Relaxed structures from a DFT study of Cu on Al's site paired with one Al vacancy in CuAl (C2/m)

They can include metastable forms and reference structures, such as a clean host or a free molecule. Learned potentials proposed many of the starting structures, and made any amorphous part.

A periodic cell (Al48Cu51), relaxed in r2SCAN:
99
Lattice="2.0673 10.164 5.6228 -2.0673 10.164 -5.6228 -11.975 0 -0.0005" pbc="T T T"
Al -6.596 10.181 -5.601
Cu -4.278 10.196 -4.351
Cu -10.26 8.134 -4.347
Cu -5.895 8.131 -4.294
Cu -11.9 10.167 -4.272
Cu -10.241 12.204 -4.349
Cu -5.909 12.247 -4.318
Al -2.054 10.083 -3.052
Al -7.982 8.085 -3.046
Al -7.978 12.177 -3.037
Al -2.017 14.229 -3.028
Al -2.255 6.1 -2.899
Al -10.026 6.1 -2.81
Cu -4.005 8.119 -2.83
Al -10.002 10.155 -2.818
Al -4.04 12.2 -2.824
Al -10.015 14.231 -2.811
Al -12.04 8.101 -2.588
Al -5.989 10.059 -2.589
Al -12.041 12.175 -2.604
Al -6.052 14.238 -2.613
Al -5.798 6.099 -2.461
Cu -8.088 6.1 -1.385
Cu -8.107 10.159 -1.364
Cu -2.135 4.047 -1.342
Cu -9.763 4.071 -1.28
Cu -9.763 8.128 -1.279
Cu -2.135 8.152 -1.342
Cu -3.779 10.164 -1.299
Cu -9.772 12.2 -1.283
Cu -2.153 12.21 -1.346
Cu -8.136 14.233 -1.344
Cu -3.791 14.232 -1.289
Cu -9.786 16.264 -1.255
Cu -2.149 16.264 -1.329
Al -4.461 4.197 -0.233
Al -4.461 8.003 -0.233
Al -1.518 6.1 -0.084
Al -10.519 2.035 0.019
Al -1.444 2.031 -0.032
Cu -5.968 2.068 -0.005
Al -7.419 4.077 -0.037
Cu 0 4.069 0.001
Al -10.535 6.1 0.023
Cu -5.99 6.1 0.038
Al -7.419 8.122 -0.037
Cu 0 8.131 0.001
Cu -5.968 10.132 -0.005
Al -10.519 10.165 0.019
Al -1.445 10.168 -0.032
Cu -11.975 12.202 -0.011
Al -7.422 12.189 -0.032
Al -4.529 12.183 0.022
Al -10.538 14.234 0.039
Cu -5.983 14.225 -0.004
Al -7.437 16.264 -0.01
Al -4.543 16.264 0.033
Cu -0.014 16.264 0.022
Al -10.538 18.293 0.039
Cu -5.983 18.303 -0.004
Al -1.47 14.23 0.085
Al -1.47 18.298 0.085
Cu -9.831 4.066 1.347
Cu -2.217 4.088 1.251
Cu -8.198 6.1 1.267
Cu -3.862 6.1 1.342
Cu -9.83 8.133 1.347
Cu -2.217 8.111 1.251
Cu -3.842 10.117 1.305
Cu -8.173 10.16 1.274
Cu -2.211 12.167 1.272
Cu -8.193 14.23 1.276
Cu -3.828 14.232 1.329
Cu -2.236 16.264 1.26
Cu -9.833 12.196 1.351
Cu -9.9 16.264 1.401
Al -5.942 6.1 2.601
Al 0.05 8.134 2.595
Al -5.91 10.187 2.586
Al 0.013 12.28 2.57
Al -5.915 14.279 2.577
Al -1.965 6.1 2.801
Al -7.948 8.133 2.812
Al -1.972 10.164 2.799
Al -7.935 12.208 2.805
Cu -1.937 14.244 2.793
Al -9.962 6.1 3.041
Al -3.985 8.126 3.009
Al -9.973 10.188 3.018
Al -3.922 12.304 3.033
Al -9.973 14.263 3.035
Cu -6.069 8.13 4.279
Cu -1.724 8.132 4.333
Cu -7.705 10.164 4.339
Cu -0.085 10.153 4.276
Cu -6.04 12.205 4.259
Cu -1.711 12.199 4.324
Cu -9.907 10.162 5.611
Al -5.355 10.175 5.59

A periodic cell (Al48Cu51), relaxed in r2SCAN:
99
Lattice="2.0673 10.164 5.6228 -2.0673 10.164 -5.6228 -11.975 0 -0.0005" pbc="T T T"
Al -6.604 10.169 -5.612
Cu -10.254 8.135 -4.352
Cu -5.907 8.146 -4.302
Cu -11.91 10.168 -4.269
Cu -4.28 10.196 -4.349
Cu -10.247 12.198 -4.35
Cu -5.904 12.213 -4.3
Al -2.084 6.123 -3.044
Al -7.995 8.118 -3.044
Al -2.064 10.069 -3.05
Al -7.988 12.174 -3.039
Al -1.997 14.227 -3.004
Al -10.015 6.097 -2.815
Cu -4.027 8.139 -2.815
Al -10.015 10.156 -2.815
Al -4.027 12.193 -2.815
Al -10.015 14.223 -2.815
Al -5.971 6.123 -2.585
Al -12.034 8.118 -2.586
Al -5.99 10.069 -2.58
Al -12.041 12.174 -2.592
Al -6.058 14.227 -2.625
Cu -2.231 4.069 -1.381
Cu -8.118 6.102 -1.367
Cu -8.119 10.168 -1.362
Cu -8.133 14.232 -1.354
Cu -9.771 4.067 -1.285
Cu -3.776 6.097 -1.321
Cu -9.775 8.135 -1.278
Cu -2.147 8.146 -1.328
Cu -3.774 10.196 -1.281
Cu -9.783 12.198 -1.28
Cu -2.15 12.213 -1.33
Cu -3.801 14.235 -1.298
Cu -9.783 16.262 -1.275
Cu -2.146 16.262 -1.324
Al -1.475 2.048 -0.066
Al -4.497 4.069 -0.112
Al -1.472 6.082 -0.069
Al -4.518 8.127 -0.107
Al -10.531 2.036 0.024
Cu -5.976 2.046 -0.018
Al -7.425 4.067 -0.04
Cu -0.004 4.063 0.006
Al -10.53 6.095 0.019
Cu -5.974 6.091 -0.019
Al -7.421 8.131 -0.037
Cu -0.003 8.128 0.002
Al -10.532 10.168 0.024
Cu -5.979 10.167 0.001
Al -1.45 10.169 -0.018
Al -7.431 12.2 -0.031
Cu -0.011 12.21 0.011
Al -10.537 14.231 0.032
Cu -5.983 14.227 -0.012
Al -7.431 16.259 -0.026
Cu -0.013 16.255 0.012
Al -10.54 18.295 0.029
Cu -5.984 18.292 -0.009
Al -4.512 12.212 0.059
Al -1.489 14.233 0.105
Al -4.516 16.245 0.062
Al -1.469 18.291 0.101
Cu -9.829 4.068 1.347
Cu -2.186 4.071 1.291
Cu -8.179 6.098 1.268
Cu -3.841 6.098 1.317
Cu -9.828 8.128 1.344
Cu -2.196 8.116 1.278
Cu -3.841 10.131 1.327
Cu -8.177 10.163 1.275
Cu -2.204 12.18 1.311
Cu -8.191 14.231 1.278
Cu -2.211 16.261 1.315
Cu -9.834 12.196 1.352
Cu -3.756 14.233 1.374
Cu -9.844 16.266 1.36
Al -5.935 6.099 2.577
Al 0.06 8.137 2.604
Al -5.918 10.187 2.595
Al 0.016 12.271 2.583
Al -5.896 14.252 2.571
Al -1.96 6.099 2.808
Al -7.947 8.14 2.808
Al -1.96 10.171 2.808
Al -7.947 12.21 2.808
Al -9.96 6.099 3.039
Al -3.98 8.137 3.012
Al -9.977 10.187 3.021
Al -3.935 12.27 3.033
Al -9.999 14.252 3.044
Cu -6.067 8.128 4.271
Cu -1.724 8.116 4.338
Cu -0.079 10.131 4.289
Cu -7.717 10.163 4.341
Cu -6.06 12.196 4.263
Cu -1.716 12.18 4.304
Al -5.362 10.168 5.591
Cu 2.06 10.167 5.615

A periodic cell (Al48Cu51), relaxed in r2SCAN:
99
Lattice="2.0673 10.164 5.6228 -2.0673 10.164 -5.6228 -11.975 0 -0.0005" pbc="T T T"
Cu -2.077 10.153 -5.61
Al -6.598 10.145 -5.548
Cu -10.281 8.131 -4.385
Cu -5.821 8.131 -4.304
Cu -11.89 10.165 -4.259
Cu -4.282 10.181 -4.296
Cu -10.236 12.185 -4.325
Cu -5.907 12.218 -4.292
Al -2.053 6.174 -3.044
Cu -7.972 8.133 -2.974
Al -2.054 10.088 -3.043
Al -7.967 12.175 -3.01
Al -2.011 14.211 -3.032
Al -9.912 6.176 -2.868
Al -9.913 10.086 -2.867
Al -4.053 12.178 -2.8
Al -10.018 14.222 -2.811
Al -6.069 6.308 -2.597
Al -12.039 8.13 -2.57
Al -6.067 9.955 -2.596
Al -12.037 12.148 -2.599
Al -6.042 14.227 -2.595
Cu -2.234 8.131 -1.387
Cu -2.15 4.042 -1.347
Cu -9.792 4.063 -1.304
Cu -8.145 6.049 -1.304
Cu -3.8 6.09 -1.333
Cu -9.778 8.131 -1.269
Cu -8.145 10.213 -1.304
Cu -3.8 10.173 -1.33
Cu -9.792 12.199 -1.304
Cu -2.15 12.219 -1.347
Cu -8.136 14.234 -1.342
Cu -3.794 14.248 -1.281
Cu -9.784 16.265 -1.281
Cu -2.149 16.279 -1.326
Al -1.48 6.114 -0.074
Al -7.422 8.131 -0.146
Al -4.498 8.131 -0.101
Al -1.479 10.148 -0.073
Al -10.526 2.029 0.03
Cu -5.983 2.028 0.004
Al -1.453 2.025 -0.004
Al -7.425 4.056 -0.01
Al -4.532 4.074 0.009
Cu -0.005 4.068 -0.004
Al -10.533 6.102 -0.001
Cu -5.973 6.108 -0.021
Cu -0.009 8.131 0.007
Al -10.534 10.16 -0.001
Cu -5.974 10.154 -0.02
Al -7.425 12.207 -0.01
Al -4.533 12.189 0.01
Cu -0.005 12.194 -0.004
Al -10.526 14.233 0.03
Cu -5.983 14.235 0.004
Al -1.454 14.238 -0.004
Al -7.428 16.271 -0.044
Cu -0.01 16.273 0.013
Al -10.534 18.295 0.029
Cu -5.985 18.295 0
Al -4.53 16.282 0.074
Al -1.486 18.295 0.114
Cu -9.825 4.073 1.335
Cu -2.193 4.081 1.279
Cu -8.176 6.111 1.273
Cu -3.839 6.11 1.329
Cu -9.829 8.131 1.339
Cu -2.188 8.131 1.288
Cu -8.176 10.151 1.274
Cu -3.839 10.151 1.329
Cu -9.825 12.189 1.336
Cu -2.193 12.181 1.278
Cu -8.169 14.241 1.298
Cu -3.84 14.208 1.331
Cu -2.214 16.245 1.329
Cu -9.822 16.261 1.363
Al -5.932 6.094 2.579
Al 0.072 8.131 2.615
Al -5.932 10.169 2.579
Al 0.056 12.215 2.592
Al -5.9 14.251 2.612
Al -1.958 6.098 2.808
Al -7.935 8.131 2.788
Al -1.958 10.165 2.808
Al -7.951 12.204 2.812
Al -1.985 14.248 2.822
Al -9.965 6.096 3.031
Al -3.987 8.131 3.008
Al -9.964 10.166 3.032
Al -3.975 12.2 3.028
Al -9.969 14.279 3.023
Cu -6.066 8.131 4.258
Cu -1.736 8.131 4.321
Cu -0.082 10.147 4.296
Cu -7.717 10.161 4.342
Cu -6.069 12.192 4.281
Cu -1.727 12.177 4.342
Al -5.36 10.155 5.579

A periodic cell (Al48Cu51), relaxed in r2SCAN:
99
Lattice="2.0673 10.164 5.6228 -2.0673 10.164 -5.6228 -11.975 0 -0.0005" pbc="T T T"
Al -6.633 10.157 -5.56
Cu -10.305 8.132 -4.41
Cu -5.893 8.132 -4.36
Cu -11.897 10.163 -4.254
Cu -4.288 10.188 -4.323
Cu -10.242 12.188 -4.317
Cu -5.902 12.215 -4.295
Al -2.063 6.207 -3.054
Al -2.063 10.055 -3.053
Al -7.963 12.145 -3.009
Al -2.007 14.21 -3.023
Al -9.886 6.18 -2.884
Al -9.886 10.082 -2.883
Cu -4.086 8.132 -2.793
Al -4.05 12.182 -2.8
Al -10.022 14.22 -2.801
Al -6.071 6.301 -2.591
Al -11.979 8.131 -2.566
Al -6.07 9.962 -2.59
Al -12.031 12.13 -2.59
Al -6.049 14.221 -2.604
Cu -9.787 4.055 -1.301
Cu -2.147 4.056 -1.349
Cu -8.146 6.041 -1.283
Cu -3.785 6.08 -1.299
Cu -9.711 8.131 -1.325
Cu -2.15 8.131 -1.348
Cu -8.146 10.221 -1.283
Cu -3.785 10.183 -1.297
Cu -9.788 12.207 -1.301
Cu -2.147 12.207 -1.348
Cu -8.135 14.231 -1.339
Cu -3.799 14.246 -1.286
Cu -9.779 16.268 -1.28
Cu -2.159 16.286 -1.321
Al -7.452 8.131 -0.112
Al -4.528 8.131 -0.1
Al -10.518 2.032 0.036
Cu -5.987 2.04 0.001
Al -1.453 2.031 -0.014
Cu -11.972 4.072 0.001
Al -7.433 4.051 0.004
Al -4.536 4.074 0.009
Al -10.508 6.115 -0.026
Cu -5.99 6.106 -0.01
Al -1.451 6.101 -0.043
Cu -11.971 8.131 0
Al -10.507 10.147 -0.026
Cu -5.99 10.157 -0.01
Al -1.45 10.162 -0.043
Cu -11.972 12.19 0
Al -7.434 12.211 0.004
Al -4.536 12.189 0.009
Al -10.518 14.23 0.036
Cu -5.987 14.223 0.001
Al -1.454 14.231 -0.014
Al -7.432 16.268 -0.034
Cu -0.002 16.256 -0.006
Al -10.548 18.295 0.028
Cu -5.998 18.295 -0.019
Al -4.564 16.27 0.062
Al -1.452 18.295 0.111
Cu -9.826 4.079 1.337
Cu -2.188 4.077 1.287
Cu -8.179 6.104 1.297
Cu -3.844 6.112 1.323
Cu -9.833 8.131 1.341
Cu -2.196 8.131 1.269
Cu -8.179 10.158 1.297
Cu -3.843 10.151 1.323
Cu -9.826 12.183 1.338
Cu -2.188 12.185 1.287
Cu -8.174 14.238 1.306
Cu -3.835 14.212 1.328
Cu -2.222 16.239 1.3
Cu -9.829 16.263 1.369
Al -5.929 6.089 2.589
Al 0.057 8.131 2.601
Al -5.929 10.173 2.589
Al 0.06 12.216 2.6
Al -5.896 14.281 2.614
Al -1.968 6.105 2.812
Al -7.939 8.131 2.791
Al -1.968 10.158 2.812
Al -7.955 12.206 2.822
Al -1.984 14.245 2.823
Al -9.975 6.101 3.032
Al -3.984 8.131 2.996
Al -9.975 10.162 3.032
Al -3.982 12.206 3.019
Al -9.963 14.297 3.033
Cu -6.063 8.131 4.255
Cu -1.741 8.132 4.327
Cu -0.091 10.14 4.302
Cu -7.711 10.159 4.343
Cu -6.067 12.195 4.284
Cu -1.731 12.181 4.337
Al -5.364 10.158 5.589
Cu 2.065 10.17 5.617

A periodic cell (Al48Cu51), relaxed in r2SCAN:
99
Lattice="2.0673 10.164 5.6228 -2.0673 10.164 -5.6228 -11.975 0 -0.0005" pbc="T T T"
Al -6.565 10.064 -5.476
Cu -10.284 8.131 -4.402
Cu -11.898 10.161 -4.257
Cu -4.274 10.209 -4.286
Cu -10.233 12.175 -4.332
Cu -5.898 12.187 -4.303
Cu -8.019 8.131 -3.055
Al -2.057 6.197 -3.049
Al -2.056 10.065 -3.049
Al -7.956 12.163 -3.015
Al -2.012 14.22 -3.017
Al -9.914 6.175 -2.871
Cu -4.055 8.131 -2.871
Al -9.914 10.087 -2.872
Al -4.053 12.199 -2.794
Al -10.014 14.22 -2.816
Al -6.055 6.517 -2.613
Al -12.004 8.131 -2.572
Al -6.055 9.744 -2.614
Al -12.033 12.151 -2.599
Al -6.047 14.216 -2.598
Cu -9.781 4.073 -1.305
Cu -2.151 4.059 -1.344
Cu -8.121 6.059 -1.329
Cu -3.8 6.085 -1.326
Cu -9.767 8.131 -1.264
Cu -2.156 8.131 -1.33
Cu -8.122 10.203 -1.329
Cu -3.8 10.177 -1.326
Cu -9.781 12.19 -1.306
Cu -2.151 12.204 -1.344
Cu -8.135 14.238 -1.346
Cu -3.8 14.259 -1.278
Cu -9.787 16.262 -1.281
Cu -2.168 16.296 -1.297
Al -7.422 8.131 -0.142
Al -4.529 8.131 -0.125
Al -7.415 16.278 -0.05
Al -10.518 2.032 0.028
Cu -5.975 2.011 0.001
Al -1.452 2.027 -0.01
Al -7.427 4.05 -0.022
Al -4.531 4.064 0.012
Cu 0.001 4.064 -0.001
Al -10.527 6.101 -0.003
Cu -5.982 6.091 -0.008
Al -1.462 6.101 -0.037
Cu -0.005 8.131 0.006
Al -10.527 10.161 -0.003
Cu -5.982 10.171 -0.009
Al -1.462 10.161 -0.037
Cu -11.974 12.198 -0.002
Al -7.427 12.212 -0.022
Al -4.531 12.198 0.011
Al -10.518 14.23 0.028
Al -1.452 14.235 -0.011
Cu -5.975 14.251 0.001
Cu -0.006 16.269 -0.002
Al -10.543 18.295 0.017
Cu -5.987 18.295 -0.024
Cu -0.006 20.321 -0.002
Al -4.498 16.362 0.147
Al -1.542 18.295 0.163
Cu -9.828 4.074 1.342
Cu -2.192 4.076 1.284
Cu -8.185 6.108 1.263
Cu -3.844 6.109 1.321
Cu -9.835 8.131 1.342
Cu -2.194 8.131 1.304
Cu -8.185 10.154 1.263
Cu -3.844 10.153 1.321
Cu -9.828 12.188 1.341
Cu -2.192 12.186 1.284
Cu -3.83 14.238 1.32
Cu -8.166 14.251 1.291
Cu -2.207 16.217 1.337
Cu -9.831 16.266 1.366
Al -5.937 6.091 2.582
Al 0.063 8.131 2.613
Al -5.937 10.171 2.582
Al 0.055 12.206 2.606
Al -5.889 14.263 2.608
Al -1.973 6.095 2.821
Al -7.939 8.131 2.782
Al -1.973 10.167 2.821
Al -7.947 12.206 2.807
Al -1.986 14.227 2.829
Al -9.974 6.098 3.032
Al -4.002 8.131 3.007
Al -9.974 10.164 3.032
Al -3.98 12.21 3.025
Al -9.965 14.275 3.024
Cu -6.081 8.131 4.253
Cu -1.75 8.131 4.307
Cu -0.101 10.13 4.326
Cu -7.72 10.165 4.342
Cu -6.068 12.188 4.277
Cu -1.733 12.167 4.345
Al -5.348 10.148 5.573

A periodic cell (Al48Cu51), relaxed in r2SCAN:
99
Lattice="2.0673 10.164 5.6228 -2.0673 10.164 -5.6228 -11.975 0 -0.0005" pbc="T T T"
Al -6.604 10.17 -5.597
Cu -10.262 8.139 -4.342
Cu -5.905 8.137 -4.303
Cu -11.91 10.171 -4.27
Cu -4.283 10.189 -4.336
Cu -10.248 12.203 -4.337
Cu -5.906 12.221 -4.294
Al -8.008 8.121 -3.054
Al -2.058 10.033 -3.041
Al -7.991 12.173 -3.028
Al -2.006 14.221 -3.023
Al -10.059 6.101 -2.805
Cu -4.028 8.151 -2.813
Al -10.039 10.146 -2.8
Al -4.031 12.191 -2.805
Al -10.027 14.231 -2.805
Al -5.954 6.192 -2.57
Al -12.096 8.035 -2.599
Al -6 10.076 -2.582
Al -12.054 12.165 -2.604
Al -6.051 14.235 -2.6
Cu -8.121 6.102 -1.38
Cu -3.705 6.093 -1.371
Cu -8.123 10.171 -1.364
Cu -2.168 4.004 -1.272
Cu -9.779 4.067 -1.289
Cu -9.775 8.13 -1.284
Cu -2.177 8.177 -1.279
Cu -3.782 10.198 -1.287
Cu -9.785 12.208 -1.281
Cu -2.15 12.203 -1.33
Cu -8.141 14.238 -1.342
Cu -3.79 14.242 -1.287
Cu -9.79 16.263 -1.277
Cu -2.143 16.284 -1.334
Al -1.471 6.1 -0.114
Al -4.506 8.108 -0.132
Al -10.523 2.034 0.019
Cu -5.986 2.048 -0.001
Al -1.443 2.018 0.005
Cu -11.977 4.068 -0.013
Al -7.437 4.07 -0.04
Al -4.514 4.095 -0.034
Al -10.534 6.098 0.023
Cu -5.982 6.099 0
Al -7.431 8.129 -0.041
Cu -0.005 8.127 -0.009
Al -10.525 10.161 0.016
Cu -5.982 10.152 0
Al -1.446 10.175 -0.007
Al -7.434 12.194 -0.027
Al -4.529 12.196 0.028
Cu 0 12.197 -0.001
Cu -5.983 14.222 -0.007
Al -1.452 14.245 -0.022
Al -7.428 16.262 -0.005
Al -4.542 16.263 0.033
Cu -0.01 16.267 -0.013
Cu -5.987 18.303 -0.015
Al -10.551 14.24 0.062
Al -10.557 18.285 0.066
Al -1.46 18.295 0.111
Cu -9.832 4.065 1.341
Cu -2.186 4.079 1.304
Cu -8.185 6.098 1.26
Cu -3.841 6.113 1.323
Cu -9.829 8.132 1.339
Cu -2.19 8.125 1.302
Cu -3.837 10.137 1.323
Cu -8.177 10.158 1.278
Cu -9.824 12.185 1.339
Cu -2.183 12.199 1.305
Cu -8.182 14.22 1.288
Cu -9.83 16.261 1.314
Cu -2.226 16.263 1.268
Cu -3.825 14.227 1.351
Al -5.937 6.096 2.586
Al 0.07 8.137 2.608
Al -5.928 10.177 2.592
Al 0.075 12.214 2.608
Al -5.92 14.265 2.589
Al -1.949 6.101 2.796
Al -7.957 8.124 2.817
Al -1.965 10.166 2.818
Al -7.963 12.212 2.821
Al -1.847 14.294 2.751
Al -9.962 6.096 3.019
Al -3.99 8.126 3.012
Al -9.964 10.169 3.026
Al -3.966 12.236 3.029
Al -10.031 14.32 3.01
Cu -6.073 8.124 4.28
Cu -1.721 8.129 4.33
Cu -0.078 10.148 4.292
Cu -7.715 10.151 4.35
Cu -6.063 12.189 4.268
Cu -1.734 12.184 4.32
Al -5.371 10.168 5.604
Cu 2.066 10.166 5.619

A periodic cell (Al48Cu51), relaxed in r2SCAN:
99
Lattice="2.0673 10.164 5.6228 -2.0673 10.164 -5.6228 -11.975 0 -0.0005" pbc="T T T"
Al -6.623 10.157 -5.584
Cu -10.251 8.124 -4.311
Cu -5.889 8.136 -4.312
Cu -11.88 10.181 -4.27
Cu -4.255 10.174 -4.334
Cu -10.239 12.199 -4.331
Cu -5.908 12.199 -4.282
Al -1.987 6.1 -3.054
Cu -7.963 8.187 -2.954
Al -1.996 10.142 -3.026
Al -7.989 12.201 -3.021
Al -2.01 14.218 -3.037
Al -9.922 10.094 -2.855
Al -4.03 8.129 -2.817
Al -4.042 12.184 -2.802
Al -10.016 14.231 -2.812
Al -6.149 6.223 -2.601
Al -11.977 8.063 -2.586
Al -6.104 10.079 -2.617
Al -12.02 12.169 -2.592
Al -6.041 14.23 -2.584
Cu -2.148 4.061 -1.358
Cu -8.256 6.069 -1.365
Cu -2.142 8.131 -1.361
Cu -9.781 4.041 -1.314
Cu -3.802 6.101 -1.298
Cu -9.78 8.135 -1.317
Cu -8.149 10.232 -1.293
Cu -3.805 10.165 -1.291
Cu -9.787 12.21 -1.293
Cu -2.147 12.204 -1.349
Cu -8.136 14.247 -1.33
Cu -3.797 14.236 -1.275
Cu -9.785 16.261 -1.291
Cu -2.145 16.263 -1.347
Al -7.457 8.109 -0.19
Al -7.462 4.076 -0.06
Al -10.5 6.097 -0.106
Al -10.519 2.032 0.017
Cu -5.994 2.034 -0.001
Al -1.443 2.032 -0.027
Cu -11.969 4.072 -0.013
Al -4.544 4.069 0.025
Cu -5.995 6.094 0
Al -1.45 6.096 -0.036
Cu -11.971 8.12 -0.015
Al -4.548 8.127 0.019
Al -10.525 10.152 -0.011
Cu -5.99 10.16 -0.006
Al -1.449 10.162 -0.032
Cu -11.973 12.198 0.001
Al -7.432 12.211 0.006
Al -4.543 12.199 0.028
Cu -5.999 14.241 0.015
Al -1.448 14.234 -0.017
Cu -11.97 16.261 -0.013
Al -4.561 16.271 0.046
Cu -5.994 18.287 0.024
Al -1.446 18.291 -0.018
Cu -11.965 20.321 -0.003
Al -10.502 14.242 0.062
Al -7.461 16.262 0.121
Al -10.494 18.276 0.07
Cu -9.824 4.08 1.327
Cu -2.193 4.065 1.279
Cu -8.174 6.109 1.279
Cu -3.841 6.098 1.344
Cu -9.825 8.116 1.323
Cu -2.196 8.131 1.274
Cu -8.177 10.132 1.275
Cu -3.844 10.161 1.344
Cu -9.828 12.166 1.334
Cu -2.193 12.197 1.286
Cu -8.195 14.211 1.315
Cu -2.207 16.256 1.294
Cu -3.854 14.234 1.351
Cu -9.743 16.257 1.377
Al -5.917 6.095 2.614
Al 0.057 8.132 2.581
Al -5.933 10.171 2.595
Al 0.065 12.222 2.597
Al -5.973 14.311 2.589
Al -1.963 6.098 2.813
Al -7.932 8.125 2.793
Al -1.964 10.171 2.812
Al -7.952 12.198 2.814
Al -1.988 14.248 2.825
Al -9.975 6.098 2.999
Al -3.975 8.133 3.044
Al -9.961 10.164 3.022
Al -3.998 12.219 3.02
Al -9.927 14.299 3.038
Cu -6.066 8.106 4.294
Cu -1.73 8.131 4.335
Cu -7.713 10.14 4.344
Cu -0.08 10.159 4.277
Cu -6.072 12.172 4.287
Cu -1.734 12.191 4.338
Al -5.371 10.144 5.603

A periodic cell (Al48Cu51), relaxed in r2SCAN:
99
Lattice="2.0673 10.164 5.6228 -2.0673 10.164 -5.6228 -11.975 0 -0.0005" pbc="T T T"
Al -6.611 10.157 -5.592
Cu -10.261 8.12 -4.357
Cu -5.897 8.134 -4.308
Cu -11.879 10.175 -4.277
Cu -4.261 10.174 -4.324
Cu -10.234 12.186 -4.304
Cu -5.911 12.188 -4.285
Al -2.01 6.086 -3.041
Al -2.007 10.147 -3.03
Al -7.981 12.193 -3.015
Al -2.015 14.213 -3.033
Al -9.762 6.091 -2.935
Cu -7.976 8.106 -2.939
Al -4.055 8.116 -2.8
Al -9.92 10.09 -2.848
Al -4.058 12.19 -2.79
Al -10.01 14.222 -2.826
Al -6.191 6.126 -2.636
Al -11.997 8.092 -2.585
Al -6.124 10.051 -2.62
Al -12.032 12.173 -2.591
Al -6.042 14.231 -2.606
Cu -9.719 4.072 -1.36
Cu -2.152 4.062 -1.372
Cu -2.142 8.138 -1.363
Cu -8.134 14.228 -1.355
Cu -3.801 6.1 -1.293
Cu -9.789 8.135 -1.285
Cu -8.152 10.209 -1.281
Cu -3.808 10.172 -1.288
Cu -9.785 12.199 -1.298
Cu -2.156 12.206 -1.338
Cu -3.804 14.232 -1.279
Cu -9.78 16.258 -1.291
Cu -2.155 16.253 -1.331
Cu -8.184 6.118 -1.2
Al -7.456 4.05 -0.093
Al -7.43 8.151 -0.085
Al -7.432 16.26 -0.062
Cu -11.97 0.008 0.001
Al -10.502 2.049 -0.02
Cu -5.991 2.032 -0.009
Al -1.452 2.031 -0.031
Cu -11.971 4.061 -0.008
Al -4.546 4.063 0.032
Al -10.519 6.079 -0.037
Cu -5.991 6.09 -0.017
Al -1.454 6.094 -0.041
Al -4.541 8.128 0.016
Cu -0.001 8.122 0
Al -10.521 10.161 0.011
Cu -5.983 10.166 0
Al -1.454 10.163 -0.022
Cu -11.973 12.19 -0.004
Al -7.427 12.215 -0.014
Al -10.529 14.23 0.033
Cu -5.995 14.234 -0.01
Al -1.443 14.23 0.008
Cu -11.969 16.269 -0.007
Al -10.515 18.294 0.035
Cu -5.986 18.294 0.011
Al -1.454 18.296 -0.008
Al -7.425 20.304 -0.009
Al -4.557 12.21 0.068
Al -4.569 16.259 0.066
Cu -8.213 14.242 1.246
Cu -9.827 4.067 1.33
Cu -2.195 4.062 1.267
Cu -8.171 6.1 1.32
Cu -3.841 6.098 1.338
Cu -9.822 8.115 1.326
Cu -2.192 8.125 1.28
Cu -8.17 10.163 1.307
Cu -3.837 10.155 1.338
Cu -2.2 12.192 1.298
Cu -3.851 14.24 1.318
Cu -2.2 16.262 1.302
Cu -9.813 12.191 1.351
Cu -9.795 16.263 1.369
Al -5.924 6.1 2.592
Al 0.061 8.145 2.593
Al -5.911 10.187 2.609
Al 0.053 12.225 2.586
Al -1.963 6.09 2.814
Al -7.945 8.137 2.807
Al -1.985 10.178 2.827
Al -7.83 12.266 2.751
Al -2.039 14.246 2.84
Al -9.979 6.089 3.026
Al -3.977 8.134 3.029
Al -9.955 10.205 3.029
Al -4.057 12.292 3.013
Al -9.912 14.255 3.042
Cu -6.066 8.131 4.274
Cu -1.73 8.119 4.339
Cu -7.724 10.148 4.324
Cu -0.078 10.155 4.273
Cu -1.731 12.193 4.336
Cu -6.096 12.133 4.36
